Relaxed structures: TaN on Ga2AsP(110)

The contact is strained to fit the semiconductor's face, in one or more orientations, and the learned potential PET-MAD chose the terminations. DFT then relaxed each cell, with the semiconductor's middle held.

A periodic cell with two interfaces (As28Ga56N50P28Ta44), relaxed in r2SCAN:
206
Lattice="0 5.5612 0 -15.7215 0 0 -6.6806 -2.1967 40.3506" pbc="T T T"
Ga -13.756 2.732 0
Ga -9.826 2.732 0
Ga -5.896 2.732 0
Ga -1.965 2.732 0
As -11.791 4.171 0
As -7.861 4.171 0
As -3.93 4.171 0
As 0 4.171 0
Ga -15.722 0.049 1.965
Ga -11.791 0.049 1.965
Ga -7.861 0.049 1.965
Ga -3.93 0.049 1.965
P -13.756 1.39 1.965
P -9.826 1.39 1.965
P -5.896 1.39 1.965
P -1.965 1.39 1.965
Ga -13.756 2.732 3.931
Ga -9.826 2.732 3.931
Ga -5.896 2.732 3.931
Ga -1.965 2.732 3.931
As -15.722 4.171 3.931
As -11.791 4.171 3.931
As -7.861 4.171 3.931
As -3.93 4.171 3.931
Ga -15.72 0.046 5.902
Ga -11.798 0.045 5.902
Ga -7.864 0.043 5.899
Ga -3.937 0.044 5.898
P -13.76 1.4 5.906
P -9.831 1.382 5.886
P -5.9 1.383 5.875
P -1.967 1.381 5.885
Ga -9.811 2.719 7.846
Ga -5.906 2.722 7.833
Ga -1.993 2.723 7.839
Ga -13.763 2.758 7.871
As -15.748 4.179 7.882
As -11.776 4.175 7.881
As -7.866 4.167 7.862
As -3.943 4.165 7.858
Ga -15.726 0.114 9.814
Ga -11.797 0.108 9.811
P -13.762 1.42 9.837
P -9.777 1.383 9.836
P -5.909 1.398 9.774
P -2.037 1.382 9.828
Ga -7.794 -0.012 9.874
Ga -4.025 -0.004 9.86
Ga -2.048 3.129 11.404
Ga -9.792 3.09 11.456
Ga -13.76 2.656 11.838
As -15.714 4.288 11.835
As -11.828 4.31 11.846
As -7.712 4.2 11.947
As -4.118 4.23 11.942
Ga -5.895 2.321 11.992
Ta -7.364 0.352 14.036
Ta -4.435 0.39 14.046
Ta -15.3 3.13 14.148
Ta -12.204 3.085 14.132
N -2.888 1.298 15.04
N -15.342 1.355 15.048
N -7.517 4.15 15.027
N -4.27 4.204 15.032
N -8.896 1.234 15.062
N -12.158 1.301 15.054
N -5.883 1.487 15.097
N -10.649 4.002 15.066
N -16.851 4.05 15.057
N -13.78 4.076 15.099
Ta -7.453 2.488 16.036
Ta -9.261 -0.61 16.068
Ta -18.238 -0.536 16.057
Ta -12.219 -0.386 16.116
Ta -4.322 2.554 16.068
Ta -5.922 -0.439 16.232
Ta -15.328 -0.295 16.168
Ta -10.431 2.079 16.232
Ta -17.059 2.132 16.265
Ta -13.733 2.164 16.358
N -15.379 3.232 17.443
N -18.552 3.322 17.389
N -8.919 3.271 17.442
N -10.683 0.207 17.547
N -12.154 3.213 17.463
N -5.95 3.178 17.459
N -16.912 0.215 17.588
N -13.737 0.236 17.578
N -4.323 0.314 17.563
N -7.434 0.366 17.578
Ta -15.359 1.332 18.634
Ta -18.458 1.373 18.646
Ta -9.163 1.375 18.612
Ta -12.184 1.385 18.707
Ta -5.775 1.428 18.792
Ta -17.003 3.819 18.797
Ta -10.554 3.797 18.772
Ta -4.327 3.922 18.816
Ta -13.81 3.868 18.876
Ta -7.42 4.069 18.917
N -9.075 -0.505 19.828
N -15.474 -0.564 19.859
N -12.147 -0.633 19.882
N -18.514 -0.52 19.944
N -5.744 -0.439 19.932
N -7.512 2.026 19.928
N -13.763 1.914 20.07
N -10.647 1.905 20.081
N -16.826 1.954 20.093
N -4.17 1.978 20.124
Ta -5.867 3.094 21.046
Ta -9.062 3.048 21.101
Ta -18.376 3.123 21.109
Ta -10.584 -0.055 21.247
Ta -13.799 -0.025 21.21
Ta -7.471 0.078 21.216
Ta -12.161 3.002 21.201
Ta -15.261 3.09 21.224
Ta -16.918 0.108 21.375
Ta -4.291 0.184 21.478
N -9.047 1.123 22.309
N -12.17 1.006 22.364
N -15.326 1.192 22.419
N -5.942 1.28 22.373
N -18.416 1.246 22.457
N -4.242 3.727 22.502
N -7.58 3.87 22.472
N -16.943 3.663 22.556
N -13.535 3.912 22.583
N -10.566 3.935 22.556
Ta -15.297 -0.827 23.531
Ta -5.922 -0.752 23.487
Ta -10.628 2.078 23.58
Ta -18.417 -0.703 23.698
Ta -13.81 2.027 23.723
Ta -7.411 1.969 23.748
Ta -4.26 1.806 23.825
Ta -17.031 1.822 23.92
Ta -12.253 -0.748 24.239
Ta -9.02 -0.81 24.298
N -7.396 0.214 24.618
N -13.845 0.259 24.638
N -12.162 2.81 24.646
N -10.601 0.247 24.651
N -9.034 2.784 24.652
N -5.976 2.914 24.744
N -15.273 2.897 24.781
N -18.471 2.874 24.867
N -16.827 0.048 25.003
N -4.402 0.04 24.959
P -16.601 -0.624 26.602
P -4.607 -0.614 26.566
Ga -14.727 3.473 26.579
Ga -6.478 3.482 26.55
Ga -18.473 3.515 26.677
P -12.573 -1.036 26.77
P -8.645 -1.049 26.8
Ga -10.62 3.376 27.157
As -14.58 1.993 28.52
As -6.633 1.998 28.501
Ga -12.677 0.464 28.567
Ga -8.542 0.478 28.57
Ga -20.391 0.635 28.575
Ga -16.547 0.638 28.595
As -18.471 2.074 28.604
As -10.612 1.702 28.76
P -20.435 -0.778 30.5
P -16.505 -0.78 30.511
P -8.616 -0.839 30.55
Ga -14.557 3.403 30.515
Ga -6.659 3.402 30.502
P -12.6 -0.84 30.553
Ga -10.608 3.392 30.565
Ga -18.471 3.475 30.564
Ga -20.436 0.545 32.484
Ga -16.505 0.545 32.491
Ga -12.582 0.526 32.497
Ga -8.634 0.525 32.496
As -18.471 1.985 32.488
As -14.545 1.973 32.484
As -10.608 1.958 32.524
As -6.673 1.975 32.477
P -20.434 -0.805 34.447
P -16.508 -0.805 34.45
P -12.577 -0.809 34.462
P -8.64 -0.809 34.461
Ga -18.472 3.412 34.459
Ga -14.543 3.411 34.453
Ga -10.609 3.416 34.468
Ga -6.676 3.409 34.45
Ga -20.437 0.535 36.42
Ga -16.507 0.535 36.42
Ga -12.576 0.535 36.42
Ga -8.646 0.535 36.42
As -18.472 1.975 36.42
As -14.541 1.975 36.42
As -10.611 1.975 36.42
As -6.681 1.975 36.42
P -20.437 -0.807 38.385
P -16.507 -0.807 38.385
P -12.576 -0.807 38.385
P -8.646 -0.807 38.385
Ga -18.472 3.413 38.385
Ga -14.541 3.413 38.385
Ga -10.611 3.413 38.385
Ga -6.681 3.413 38.385

A periodic cell with two interfaces (As21Ga39N40P18Ta38), relaxed in r2SCAN:
156
Lattice="0 5.5612 0 -11.7912 0 0 3.1045 -3.1115 40.2033" pbc="T T T"
Ga -9.826 2.732 0
Ga -5.896 2.732 0
Ga -1.965 2.732 0
As -7.861 4.171 0
As -3.93 4.171 0
As 0 4.171 0
Ga -7.861 0.049 1.965
Ga -3.93 0.049 1.965
Ga 0 0.049 1.965
P -9.826 1.39 1.965
P -5.896 1.39 1.965
P -1.965 1.39 1.965
Ga -9.826 2.732 3.931
Ga -5.896 2.732 3.931
Ga -1.965 2.732 3.931
As -7.861 4.171 3.931
As -3.93 4.171 3.931
As 0 4.171 3.931
Ga -7.853 0.043 5.923
Ga -3.932 0.034 5.921
Ga -0.01 0.042 5.923
P -9.828 1.375 5.855
P -5.891 1.384 5.874
P -1.972 1.384 5.873
Ga -9.826 2.747 7.777
Ga -5.891 2.728 7.832
Ga -1.976 2.727 7.831
As -7.85 4.167 7.903
As -3.934 4.184 7.904
As -0.015 4.164 7.901
P -9.828 1.242 9.627
P -5.893 1.461 9.801
P -1.974 1.459 9.799
Ga -3.935 0.113 9.872
Ga -7.758 -0.02 9.956
Ga -0.106 -0.02 9.95
Ga -9.829 2.606 11.417
Ga -5.867 2.514 12.013
Ga -2.008 2.53 12.002
As -3.946 4.481 12.012
As -7.634 4.42 12.183
As -0.227 4.419 12.172
Ta -5.538 0.315 13.84
Ta -2.367 0.325 13.824
Ta -9.845 3.476 13.8
N -9.838 1.691 14.728
N -3.944 1.342 14.758
N -5.501 4.132 14.886
N -2.379 4.149 14.86
N -6.9 1.299 15.004
N -1.001 1.322 14.982
N -8.457 4.229 15.058
N 0.556 4.247 15.056
Ta -9.854 0.051 15.823
Ta -5.332 2.469 15.923
Ta -2.569 2.487 15.926
Ta 0.349 2.407 16.038
Ta -3.935 -0.505 16.09
Ta -8.241 2.399 16.057
Ta -6.987 -0.568 16.223
Ta -0.925 -0.531 16.223
N -8.466 0.523 17.346
N -5.406 0.486 17.347
N 0.558 0.546 17.327
N -2.469 0.59 17.291
N -9.848 3.038 17.537
N -6.82 3.082 17.511
N -3.98 3.102 17.516
N -1.077 3.078 17.522
Ta 0.434 -1.345 18.64
Ta -8.341 -1.34 18.685
Ta -2.537 -1.306 18.664
Ta -6.884 1.213 18.735
Ta -5.532 -1.319 18.759
Ta -3.899 1.111 18.779
Ta -0.997 1.148 18.753
Ta -9.867 1.166 18.834
N -2.468 2.343 19.829
N 0.444 2.359 19.836
N -5.42 2.245 19.881
N -8.371 2.292 19.865
N -9.873 -0.879 20.16
N -4.004 -0.883 20.191
N -1.045 -0.869 20.16
N -6.955 -1.089 20.336
Ta -8.376 0.281 21.162
Ta -5.518 0.257 21.223
Ta 0.43 0.312 21.188
Ta -2.563 0.284 21.254
Ta -6.918 2.695 21.427
Ta -3.94 2.734 21.353
Ta -9.863 2.76 21.352
Ta -0.999 2.798 21.379
N 0.463 -1.59 22.432
N -2.553 -1.623 22.492
N -5.415 -1.704 22.552
N -8.444 3.77 22.625
N -6.972 0.706 22.728
N -1.006 0.812 22.656
N -9.818 0.864 22.655
N -4.071 0.893 22.697
Ta -2.518 1.989 23.735
Ta 0.521 2.027 23.811
Ta -1.029 -1.087 23.95
Ta -6.93 -1.199 24.008
Ta 1.785 -0.896 24.021
Ta -8.345 1.826 23.993
Ta -5.535 1.883 23.982
Ta -3.937 -0.912 24.094
N -3.978 2.873 24.871
N 0.408 0.156 25.042
N -5.496 0.057 25.06
N -2.49 0.141 25.062
N -1.055 2.834 25.142
N 1.857 2.79 25.129
N -8.386 -0.085 25.204
N -6.796 2.796 25.415
Ta -1.033 1.074 25.991
Ta -8.532 -2.014 26.31
Ta -6.924 0.906 26.267
Ga 1.578 -0.626 28.147
As -4.931 1.099 28.217
As -8.743 1.582 28.155
Ga -6.876 -0.635 28.433
As -0.706 0.853 28.496
Ga -2.926 -0.111 28.785
Ga -4.847 2.418 30.307
Ga -0.75 2.546 30.35
P -2.834 -1.808 30.368
P 1.199 -1.663 30.36
Ga -8.68 2.512 30.411
P -6.738 -1.717 30.481
Ga -2.791 -0.392 32.344
As -8.69 1.03 32.332
As -4.749 1.06 32.333
As -0.824 1.069 32.309
Ga -6.703 -0.365 32.416
Ga 1.128 -0.394 32.351
P -6.721 -1.74 34.326
P -2.783 -1.72 34.304
P 1.132 -1.73 34.309
Ga -8.695 2.486 34.3
Ga -4.745 2.498 34.311
Ga -0.827 2.485 34.306
Ga -6.722 -0.38 36.273
Ga -2.791 -0.38 36.273
Ga 1.139 -0.38 36.273
As -8.687 1.06 36.273
As -4.756 1.06 36.273
As -0.826 1.06 36.273
P -6.722 -1.721 38.238
P -2.791 -1.721 38.238
P 1.139 -1.721 38.238
Ga -8.687 2.499 38.238
Ga -4.756 2.499 38.238
Ga -0.826 2.499 38.238
